Relaxed structures from a DFT study of the etch step SOCl2(g) → Cl (on 1 Al) + SOCl (on 1 Al and 1 N) (SOCl2 breaking its S-Cl bond) on bare AlN(10-10)

They can include metastable forms, forms that only their symmetry keeps from distorting, and reference structures, such as a clean host or a free molecule. Many lattices were held, and may come from another functional. Learned potentials proposed many of the starting structures, and made any amorphous part.

A slab (48 Al, 2 Cl, 48 N, 1 O and 1 S atoms), relaxed in r2SCAN+rVV10 with the first 48 atoms held:
100
Lattice="10.556 0 0 -4.6852 8.7729 0 0 0 27.5" pbc="T T F"
N 8.3 0.931 6.001
N 0.482 2.393 6
N 3.22 3.856 6
N 5.958 5.318 6
N -1.861 6.78 6
N 0.877 8.242 6
Al 1.306 0.851 6.201
Al 4.044 2.313 6.201
Al 6.782 3.775 6.202
Al -1.037 5.237 6.201
Al 1.701 6.699 6.201
Al 4.439 8.161 6.201
Al 6.656 0.716 6.763
N 3.024 0.928 6.84
Al -1.162 2.178 6.763
N 5.762 2.39 6.84
Al 1.576 3.64 6.763
N -2.057 3.853 6.84
Al 4.313 5.102 6.763
N 0.681 5.315 6.84
Al -3.505 6.564 6.763
N 3.419 6.777 6.84
Al -0.767 8.026 6.763
N -4.399 8.239 6.84
N 6.92 0.221 8.64
N -0.898 1.683 8.64
N 1.84 3.146 8.64
N 4.577 4.608 8.64
N -3.241 6.07 8.64
N -0.503 7.532 8.64
Al -0.009 0.019 8.68
Al 2.728 1.482 8.68
Al 5.466 2.944 8.681
Al -2.352 4.406 8.681
Al 0.386 5.868 8.68
Al 3.124 7.33 8.68
Al 5.277 0.003 9.512
N 1.644 0.218 9.535
Al 8.015 1.465 9.512
N 4.381 1.68 9.535
Al 0.197 2.927 9.512
N 7.119 3.143 9.536
Al 2.934 4.389 9.512
N -0.699 4.605 9.535
Al 5.673 5.851 9.512
N 2.039 6.067 9.535
Al -2.146 7.314 9.512
N 4.777 7.529 9.535
Al 1.369 0.743 11.326
N 8.29 0.967 11.325
Al 4.115 2.213 11.328
N 0.475 2.417 11.321
Al 6.85 3.659 11.349
N 3.195 3.881 11.332
Al -0.979 5.129 11.335
N 5.952 5.328 11.322
N -1.867 6.794 11.309
Al 4.482 8.049 11.32
N 0.864 8.25 11.332
Al 1.758 6.575 11.351
N 6.143 8.243 12.145
Al 6.635 0.748 12.182
N 3.033 0.939 12.161
Al -1.161 2.224 12.209
N 5.753 2.42 12.221
Al 1.537 3.667 12.224
Al 4.3 5.135 12.188
Al -3.51 6.595 12.175
N 3.406 6.801 12.206
Al -0.795 8.038 12.199
N -2.054 3.901 12.25
N 0.636 5.341 12.256
Al 5.799 8.67 13.943
N 6.937 0.198 14.021
Al 2.871 1.465 13.961
N 9.666 1.611 13.974
N 1.9 3.104 14.004
N 4.597 4.58 14.036
N -3.227 6.133 14.004
Al 5.503 2.913 14.105
Al 8.163 4.431 14.06
Al 0.399 5.895 14.083
Al 3.139 7.293 14.078
N -0.58 7.538 14.061
Al 7.977 1.586 14.643
Al 5.226 0.088 14.68
N 1.528 0.435 14.748
Al 2.862 4.502 14.661
Al 5.632 5.956 14.686
N 2.035 6.054 14.821
N 4.778 7.486 14.838
N 4.43 1.647 14.853
Al 0.62 2.124 14.932
N 7.162 3.146 14.855
Al -2.299 7.532 14.944
N -0.745 4.693 15.002
O 0.09 2.831 16.483
S -0.747 4.153 16.465
Cl -2.366 6.979 17.013
Cl 0.593 5.319 17.607

A slab (48 Al, 2 Cl, 48 N, 1 O and 1 S atoms), relaxed in r2SCAN+rVV10 with the first 48 atoms held:
100
Lattice="10.556 0 0 -4.6852 8.7729 0 0 0 27.5" pbc="T T F"
N 8.3 0.931 6.001
N 0.482 2.393 6
N 3.22 3.856 6
N 5.958 5.318 6
N -1.861 6.78 6
N 0.877 8.242 6
Al 1.306 0.851 6.201
Al 4.044 2.313 6.201
Al 6.782 3.775 6.202
Al -1.037 5.237 6.201
Al 1.701 6.699 6.201
Al 4.439 8.161 6.201
Al 6.656 0.716 6.763
N 3.024 0.928 6.84
Al -1.162 2.178 6.763
N 5.762 2.39 6.84
Al 1.576 3.64 6.763
N -2.057 3.853 6.84
Al 4.313 5.102 6.763
N 0.681 5.315 6.84
Al -3.505 6.564 6.763
N 3.419 6.777 6.84
Al -0.767 8.026 6.763
N -4.399 8.239 6.84
N 6.92 0.221 8.64
N -0.898 1.683 8.64
N 1.84 3.146 8.64
N 4.577 4.608 8.64
N -3.241 6.07 8.64
N -0.503 7.532 8.64
Al -0.009 0.019 8.68
Al 2.728 1.482 8.68
Al 5.466 2.944 8.681
Al -2.352 4.406 8.681
Al 0.386 5.868 8.68
Al 3.124 7.33 8.68
Al 5.277 0.003 9.512
N 1.644 0.218 9.535
Al 8.015 1.465 9.512
N 4.381 1.68 9.535
Al 0.197 2.927 9.512
N 7.119 3.143 9.536
Al 2.934 4.389 9.512
N -0.699 4.605 9.535
Al 5.673 5.851 9.512
N 2.039 6.067 9.535
Al -2.146 7.314 9.512
N 4.777 7.529 9.535
Al 1.363 0.741 11.335
N 8.297 0.944 11.333
Al 4.104 2.189 11.347
N 0.472 2.406 11.31
Al 6.817 3.661 11.324
N 3.219 3.866 11.322
Al -0.982 5.127 11.324
N 5.954 5.358 11.34
Al 1.773 6.605 11.315
N -1.876 6.8 11.325
Al 4.51 8.043 11.349
N 0.85 8.269 11.329
N 8.475 3.855 12.147
N 0.691 5.331 12.13
Al 6.635 0.749 12.19
N 2.985 0.948 12.247
Al -1.166 2.212 12.19
N 5.741 2.413 12.219
Al 1.557 3.663 12.169
Al 4.296 5.136 12.193
Al -3.497 6.613 12.243
N 3.406 6.804 12.205
Al -0.806 8.045 12.222
N -4.395 8.289 12.254
Al 8.137 4.283 13.946
Al 0.527 5.853 13.921
N 6.919 0.193 14.032
Al 2.756 1.528 14.048
N 1.795 3.162 13.996
N 4.599 4.582 14.038
N -3.218 6.025 14.049
N -0.464 7.485 14
Al 10.487 0.023 14.062
N -0.873 1.748 14.051
Al 5.474 2.899 14.103
Al 3.141 7.296 14.081
Al 5.189 0.095 14.681
Al 7.964 1.558 14.682
Al 2.878 4.481 14.681
N -0.793 4.784 14.671
Al 5.628 5.98 14.682
N 7.122 3.093 14.846
N 2.071 6.035 14.828
N 4.784 7.523 14.819
N 4.364 1.655 14.861
Al 0.102 3.177 14.89
N 1.544 0.403 15.015
Al -1.66 6.456 15.007
S 1.604 0.436 16.565
Cl 0.56 3.031 17.004
Cl -1.569 6.847 17.108
O -4.228 8.627 17.217
